Relaxed structures: Fm-3m KF(100) on I41/amd In2S3(001)

4 cells of KF(100) on 1 of In2S3(001), with [01-1] along [010]; the film is strained by +2.4% and +2.4% in the plane and −0.7% along its normal. The learned potential PET-MAD placed the film on the substrate, for up to three pairs of terminations. DFT then relaxed up to 6 Å on each side of the interface, with the rest of the substrate held and the rest of the film rigid, and the same atoms of each slab alone.

The interface (28 F, 24 In, 28 K and 36 S atoms), relaxed in r2SCAN+rVV10:
116
Lattice="7.6427 0 0 0 7.6427 0 0 0 53.76" pbc="T T F"
S 2.119 3.824 6.518
S 5.523 3.818 6.521
S 5.576 0 6.958
S 2.061 7.64 6.957
In 3.817 1.911 7.083
In 3.82 5.731 7.08
In -0.001 3.821 7.85
In 1.831 0 9.495
In 5.814 0.002 9.495
S 0.002 1.899 9.501
S 7.642 5.744 9.5
S 3.823 1.803 9.607
S 3.821 5.841 9.607
In 3.821 3.821 10.986
S 1.841 0 12.055
S 5.802 0 12.055
In 0 1.763 12.188
In 0 5.88 12.188
S 1.741 3.821 12.33
S 5.902 3.821 12.33
S 0 2.08 14.808
S 0 5.562 14.808
In 2.058 3.821 14.951
In 5.584 3.821 14.951
S 3.821 1.98 15.084
S 3.821 5.662 15.084
In 0 0 16.152
In 3.821 1.911 17.63
S 1.961 3.821 17.601
S 5.682 3.821 17.601
In 3.821 5.732 17.63
S 1.961 0 17.66
S 5.682 0 17.66
In 0 3.821 19.108
S 3.821 1.841 20.177
S 3.821 5.802 20.177
In 2.058 0 20.309
In 5.584 0 20.309
S 0 1.741 20.452
S 0 5.902 20.452
S 1.741 0 22.93
S 5.902 0 22.93
In 0 2.058 23.073
In 0 5.584 23.073
S 1.841 3.821 23.206
S 5.802 3.821 23.206
In 3.821 0.001 24.296
S 0.001 1.988 25.737
In 1.925 3.822 25.747
In 5.72 3.822 25.746
S 0.001 5.657 25.737
S 3.822 1.98 25.792
S 3.822 5.665 25.792
In 0.002 0.001 27.225
S 2.037 3.823 28.326
S 5.61 3.823 28.324
In 3.824 1.964 28.49
In 3.824 5.684 28.489
S 2.094 0.002 28.553
S 5.553 0.002 28.551
F 3.83 1.97 30.777
F 3.83 5.69 30.776
K 1.777 3.847 31.34
K 5.898 3.847 31.335
K 1.795 0.027 31.498
K 5.886 0.027 31.494
F 0.016 1.935 31.717
F 0.016 5.76 31.718
F 1.999 0.024 34.124
F 5.68 0.024 34.123
K 3.84 1.948 34.087
F 1.992 3.845 34.084
F 5.687 3.845 34.083
K 3.84 5.741 34.087
K 0.018 1.952 34.179
K 0.018 5.737 34.178
K 1.931 0.023 36.743
K 5.752 0.023 36.743
F 0.02 1.934 36.743
F 3.842 1.934 36.743
K 1.931 3.844 36.743
K 5.752 3.844 36.743
F 0.02 5.755 36.743
F 3.842 5.755 36.743
F 1.931 0.023 39.364
F 5.752 0.023 39.364
K 0.02 1.934 39.364
K 3.842 1.934 39.364
F 1.931 3.844 39.364
F 5.752 3.844 39.364
K 0.02 5.755 39.364
K 3.842 5.755 39.364
K 1.931 0.023 41.985
K 5.752 0.023 41.985
F 0.02 1.934 41.985
F 3.842 1.934 41.985
K 1.931 3.844 41.985
K 5.752 3.844 41.985
F 0.02 5.755 41.985
F 3.842 5.755 41.985
F 1.93 0.026 44.623
F 5.752 0.026 44.623
K 0.03 1.941 44.61
K 3.851 1.941 44.61
F 1.93 3.847 44.623
F 5.752 3.847 44.623
K 0.03 5.763 44.61
K 3.851 5.763 44.61
K 1.931 0.023 47.234
K 5.753 0.023 47.234
F 0.02 1.932 47.213
F 3.841 1.932 47.213
K 1.931 3.844 47.234
K 5.753 3.844 47.234
F 0.02 5.753 47.213
F 3.841 5.753 47.213

The strained slab of Fm-3m KF(100) alone (28 F and 28 K atoms), relaxed in r2SCAN+rVV10:
56
Lattice="7.6427 0 0 0 7.6427 0 0 0 28.8" pbc="T T F"
K 1.945 0.023 6.531
K 5.763 0.015 6.527
F 0.032 1.932 6.548
K 1.947 3.836 6.531
K 5.77 3.843 6.527
F 0.043 5.745 6.545
F 3.857 1.922 6.551
F 3.855 5.751 6.55
F 5.772 0.009 9.14
F 1.95 3.831 9.15
F 5.774 3.834 9.145
F 1.948 0.011 9.15
K 0.041 1.921 9.159
K 3.873 1.922 9.159
K 0.042 5.739 9.157
K 3.86 5.745 9.159
K 1.941 0.022 11.783
K 5.762 0.022 11.783
F 0.03 1.932 11.783
F 3.851 1.932 11.783
K 1.941 3.843 11.783
K 5.762 3.843 11.783
F 0.03 5.754 11.783
F 3.851 5.754 11.783
F 1.941 0.022 14.404
F 5.762 0.022 14.404
K 0.03 1.932 14.404
K 3.851 1.932 14.404
F 1.941 3.843 14.404
F 5.762 3.843 14.404
K 0.03 5.754 14.404
K 3.851 5.754 14.404
K 1.941 0.022 17.025
K 5.762 0.022 17.025
F 0.03 1.932 17.025
F 3.851 1.932 17.025
K 1.941 3.843 17.025
K 5.762 3.843 17.025
F 0.03 5.754 17.025
F 3.851 5.754 17.025
K 0.04 1.94 19.65
K 3.861 1.94 19.65
K 0.04 5.761 19.65
K 3.861 5.761 19.65
F 1.94 0.024 19.662
F 5.761 0.024 19.662
F 1.94 3.846 19.662
F 5.761 3.846 19.662
K 1.941 0.021 22.273
K 5.762 0.021 22.273
F 0.03 1.93 22.253
F 3.851 1.93 22.253
K 1.941 3.843 22.273
K 5.762 3.843 22.273
F 0.03 5.752 22.253
F 3.851 5.752 22.253
